Relaxed surfaces of Mo7Se14Sb8 (P3)

Miller indices refer to the conventional cell with roughly a = 8.7 Å, c = 11.7 Å. A slab's termination, or an adsorbate's site, needn't be the most stable one. Unless it was free, the lattice is the bulk crystal's, which may come from another functional.

A (0001) slab (7 Mo, 8 Sb and 14 Se atoms), relaxed in RPBE with the first 7 atoms held:
29
Lattice="8.673 0 0 -4.3365 7.511 0 0 0 23.3951" pbc="T T F"
Se 3.714 0.718 10.672
Se 0.622 1.792 10.682
Se 6.194 2.858 10.672
Se 3.101 3.936 10.672
Se 0 5.007 10.678
Se -3.095 6.076 10.682
Se 2.474 7.154 10.682
Se 3.716 0.715 7.286
Se 0.618 1.786 7.289
Se 6.196 2.861 7.286
Se 3.097 3.936 7.286
Se 0 5.007 7.288
Se -3.099 6.083 7.289
Se 2.481 7.153 7.289
Mo 0 0 8.988
Mo 5.575 1.071 8.98
Mo 2.477 2.147 8.98
Mo -0.618 3.218 8.983
Mo 4.958 4.293 8.98
Mo 1.858 5.366 8.983
Mo -1.24 6.437 8.983
Sb 0 0 16.317
Sb 4.337 0 16.318
Sb -2.168 3.756 16.318
Sb 2.168 3.756 16.318
Sb 0 2.504 17.893
Sb 4.337 2.504 17.892
Sb -2.168 6.259 17.893
Sb 2.168 6.259 17.893

A (0001) slab (7 Mo, 8 Sb and 14 Se atoms), relaxed in RPBE with the first 8 atoms held:
29
Lattice="8.673 0 0 -4.3365 7.511 0 0 0 23.3951" pbc="T T F"
Sb 0 2.504 4.253
Sb 4.337 2.504 4.253
Sb -2.168 6.259 4.253
Sb 2.168 6.259 4.253
Sb 0 0 5.828
Sb 4.337 0 5.827
Sb -2.168 3.756 5.827
Sb 2.168 3.756 5.827
Se 3.717 0.715 11.479
Se 0.619 1.788 11.479
Se 6.195 2.861 11.479
Se 3.098 3.934 11.479
Se 0 5.007 11.479
Se -3.097 6.08 11.479
Se 2.478 7.153 11.479
Mo 0 0 13.174
Mo 5.575 1.073 13.174
Mo 2.478 2.146 13.174
Mo -0.62 3.219 13.174
Mo 4.956 4.292 13.174
Mo 1.859 5.365 13.174
Mo -1.239 6.438 13.174
Se 3.717 0.715 14.869
Se 0.619 1.788 14.869
Se 6.195 2.861 14.869
Se 3.098 3.934 14.869
Se 0 5.007 14.869
Se -3.097 6.08 14.869
Se 2.478 7.153 14.869

A (0001) slab with N added as an adsorbate (7 Mo, 1 N, 8 Sb and 14 Se atoms, net moment 1 μB), relaxed in RPBE with the first 21 atoms held:
30
Lattice="8.673 0 0 -4.3365 7.511 0 0 0 23.3951" pbc="T T F"
Se 3.716 0.715 6.036
Se 0.618 1.786 6.039
Se 6.196 2.861 6.036
Se 3.097 3.936 6.036
Se 0 5.007 6.038
Se -3.099 6.083 6.039
Se 2.481 7.153 6.039
Mo 0 0 7.738
Mo 5.575 1.071 7.73
Mo 2.477 2.147 7.73
Mo -0.618 3.218 7.733
Mo 4.958 4.293 7.73
Mo 1.858 5.366 7.733
Mo -1.24 6.437 7.733
Se 3.714 0.718 9.422
Se 0.622 1.792 9.432
Se 6.194 2.858 9.422
Se 3.101 3.936 9.422
Se 0 5.007 9.428
Se -3.095 6.076 9.432
Se 2.474 7.154 9.432
Sb 4.632 6.914 14.877
Sb 2.657 4.709 15.179
Sb 4.023 0.442 15.471
Sb -2.082 3.902 15.589
N 7.584 0.654 15.864
Sb -0.228 2.216 16.981
Sb 4.184 2.99 16.999
Sb 1.942 6.919 17.003
Sb -2.205 6.397 17.102

A (0001) slab with N added as an adsorbate (7 Mo, 1 N, 8 Sb and 14 Se atoms, net moment 0.5 μB), relaxed in RPBE with the first 21 atoms held:
30
Lattice="8.673 0 0 -4.3365 7.511 0 0 0 23.3951" pbc="T T F"
Se 3.716 0.715 6.036
Se 0.618 1.786 6.039
Se 6.196 2.861 6.036
Se 3.097 3.936 6.036
Se 0 5.007 6.038
Se -3.099 6.083 6.039
Se 2.481 7.153 6.039
Mo 0 0 7.738
Mo 5.575 1.071 7.73
Mo 2.477 2.147 7.73
Mo -0.618 3.218 7.733
Mo 4.958 4.293 7.73
Mo 1.858 5.366 7.733
Mo -1.24 6.437 7.733
Se 3.714 0.718 9.422
Se 0.622 1.792 9.432
Se 6.194 2.858 9.422
Se 3.101 3.936 9.422
Se 0 5.007 9.428
Se -3.095 6.076 9.432
Se 2.474 7.154 9.432
Sb 7.878 0.527 15.016
Sb 1.332 4.258 14.985
Sb 5.651 4.303 15.057
Sb 3.606 0.471 15.308
Sb -0.824 3.03 16.594
Sb 3.427 3.102 16.611
Sb -3.086 6.813 16.639
Sb 1.934 6.418 17.012
N 0.232 7.474 17.017
